Relaxed structures: P63/mmc CrSb(10-10) on P63/mmc WS2(0001)

3 cells of CrSb(10-10) on 8 of WS2(0001), with [0001] along [1-100]; the film is strained by +1.5% and −0.3% in the plane and −0.7% along its normal. The learned potential PET-MAD placed the film on the substrate, for up to three pairs of terminations. DFT then relaxed up to 6 Å on each side of the interface, with the rest of the substrate held and the rest of the film rigid, and the same atoms of each slab alone.

The interface (24 Cr, 64 S, 24 Sb and 32 W atoms), relaxed in r2SCAN+rVV10:
144
Lattice="0 5.4861 0 -12.6696 0 0 0 0 51.2" pbc="T T F"
S -11.085 0.913 6.769
S -7.917 0.913 6.769
S -4.75 0.913 6.769
S -1.583 0.913 6.769
S -9.501 3.656 6.769
S -6.334 3.656 6.769
S -3.166 3.656 6.769
S 0.001 3.656 6.769
W -9.503 1.827 8.331
W -6.335 1.827 8.331
W -3.168 1.827 8.331
W 0 1.827 8.331
W -11.086 4.57 8.331
W -7.919 4.57 8.331
W -4.752 4.57 8.331
W -1.584 4.57 8.331
S -11.086 0.914 9.893
S -7.918 0.914 9.893
S -4.751 0.914 9.893
S -1.584 0.914 9.893
S -9.502 3.657 9.893
S -6.335 3.657 9.893
S -3.167 3.657 9.893
S 0 3.657 9.893
S -9.502 1.829 12.946
S -6.335 1.829 12.946
S -3.167 1.829 12.946
S 0 1.829 12.946
S -11.086 4.572 12.946
S -7.918 4.572 12.946
S -4.751 4.572 12.946
S -1.584 4.572 12.946
W -11.086 0.914 14.508
W -7.918 0.914 14.508
W -4.751 0.914 14.508
W -1.584 0.914 14.508
W -9.502 3.657 14.508
W -6.335 3.657 14.508
W -3.167 3.657 14.508
W 0 3.657 14.508
S -9.502 1.829 16.07
S -6.335 1.829 16.07
S -3.167 1.829 16.07
S 0 1.829 16.07
S -11.086 4.572 16.07
S -7.918 4.572 16.07
S -4.751 4.572 16.07
S -1.584 4.572 16.07
S -11.086 0.914 19.156
S -7.918 0.914 19.156
S -4.751 0.914 19.156
S -1.584 0.914 19.156
S -9.502 3.657 19.156
S -6.335 3.657 19.156
S -3.167 3.657 19.156
S 0 3.657 19.156
W -9.502 1.829 20.717
W -6.335 1.829 20.717
W -3.167 1.829 20.717
W 0 1.829 20.717
W -11.086 4.572 20.717
W -7.918 4.572 20.717
W -4.751 4.572 20.717
W -1.584 4.572 20.717
S -11.086 0.914 22.279
S -7.918 0.914 22.279
S -4.751 0.914 22.279
S -1.584 0.914 22.279
S -9.502 3.657 22.279
S -6.335 3.657 22.279
S -3.167 3.657 22.279
S 0 3.657 22.279
S -9.504 1.824 25.39
S -6.329 1.826 25.394
S -3.164 1.83 25.407
S -0.005 1.829 25.402
S -11.09 4.564 25.4
S -7.916 4.561 25.395
S -4.745 4.568 25.405
S -1.585 4.571 25.41
W -7.917 0.905 26.946
W -11.086 0.909 26.954
W -4.75 0.912 26.963
W -1.583 0.916 26.971
W -9.502 3.652 26.961
W -6.333 3.653 26.964
W -3.166 3.656 26.977
W 0 3.655 26.972
S -12.661 1.824 28.526
S -9.498 1.818 28.501
S -6.341 1.82 28.51
S -3.171 1.826 28.536
S -11.083 4.571 28.532
S -7.918 4.567 28.529
S -4.753 4.573 28.536
S -1.582 4.575 28.539
Sb -9.803 2.613 31.62
Sb -5.571 2.615 31.613
Sb -1.358 2.614 31.599
Cr -11.909 1.255 32.685
Cr -7.69 1.252 32.689
Cr -3.468 1.257 32.684
Cr -11.92 3.972 32.677
Cr -7.685 3.971 32.666
Cr -3.461 3.975 32.687
Sb -9.8 5.346 33.774
Sb -5.578 5.351 33.773
Sb -1.353 5.359 33.769
Sb -11.911 2.623 35.09
Sb -7.689 2.63 35.09
Sb -3.466 2.616 35.091
Cr -9.799 1.232 36.225
Cr -5.579 1.233 36.227
Cr -1.353 1.234 36.228
Cr -9.8 3.998 36.234
Cr -5.577 3.999 36.232
Cr -1.354 3.999 36.228
Sb -11.912 5.36 37.415
Sb -7.689 5.36 37.415
Sb -3.465 5.36 37.415
Sb -9.8 2.617 38.608
Sb -5.577 2.617 38.608
Sb -1.354 2.617 38.608
Cr -11.912 1.245 39.802
Cr -7.689 1.245 39.802
Cr -3.465 1.245 39.802
Cr -11.912 3.988 39.802
Cr -7.689 3.988 39.802
Cr -3.465 3.988 39.802
Sb -9.8 5.36 40.995
Sb -5.577 5.36 40.995
Sb -1.354 5.36 40.995
Sb -11.912 2.617 42.188
Sb -7.689 2.617 42.188
Sb -3.465 2.617 42.188
Cr -9.8 1.245 43.381
Cr -5.577 1.245 43.381
Cr -1.354 1.245 43.381
Cr -9.8 3.988 43.381
Cr -5.577 3.988 43.381
Cr -1.354 3.988 43.381
Sb -11.912 5.36 44.574
Sb -7.689 5.36 44.574
Sb -3.465 5.36 44.574

The strained slab of P63/mmc CrSb(10-10) alone (24 Cr and 24 Sb atoms), relaxed in r2SCAN+rVV10:
48
Lattice="0 5.4861 0 -12.6696 0 0 0 0 26.88" pbc="T T F"
Sb -9.799 2.623 6.984
Sb -5.575 2.623 6.984
Sb -1.352 2.623 6.984
Cr -11.91 1.274 8.107
Cr -7.687 1.274 8.107
Cr -3.464 1.274 8.107
Cr -11.91 3.972 8.107
Cr -7.687 3.972 8.107
Cr -3.464 3.972 8.107
Sb -9.799 5.366 9.194
Sb -5.575 5.366 9.194
Sb -1.352 5.366 9.194
Sb -11.91 2.623 10.518
Sb -7.687 2.623 10.518
Sb -3.464 2.623 10.518
Cr -9.799 1.24 11.655
Cr -5.575 1.24 11.655
Cr -1.352 1.24 11.655
Cr -9.799 4.006 11.655
Cr -5.575 4.006 11.655
Cr -1.352 4.006 11.655
Sb -11.91 5.366 12.844
Sb -7.687 5.366 12.844
Sb -3.464 5.366 12.844
Sb -9.799 2.623 14.037
Sb -5.575 2.623 14.037
Sb -1.352 2.623 14.037
Cr -11.91 1.251 15.23
Cr -7.687 1.251 15.23
Cr -3.464 1.251 15.23
Cr -11.91 3.994 15.23
Cr -7.687 3.994 15.23
Cr -3.464 3.994 15.23
Sb -9.799 5.366 16.423
Sb -5.575 5.366 16.423
Sb -1.352 5.366 16.423
Sb -11.91 2.623 17.616
Sb -7.687 2.623 17.616
Sb -3.464 2.623 17.616
Cr -9.799 1.251 18.809
Cr -5.575 1.251 18.809
Cr -1.352 1.251 18.809
Cr -9.799 3.994 18.809
Cr -5.575 3.994 18.809
Cr -1.352 3.994 18.809
Sb -11.91 5.366 20.002
Sb -7.687 5.366 20.002
Sb -3.464 5.366 20.002
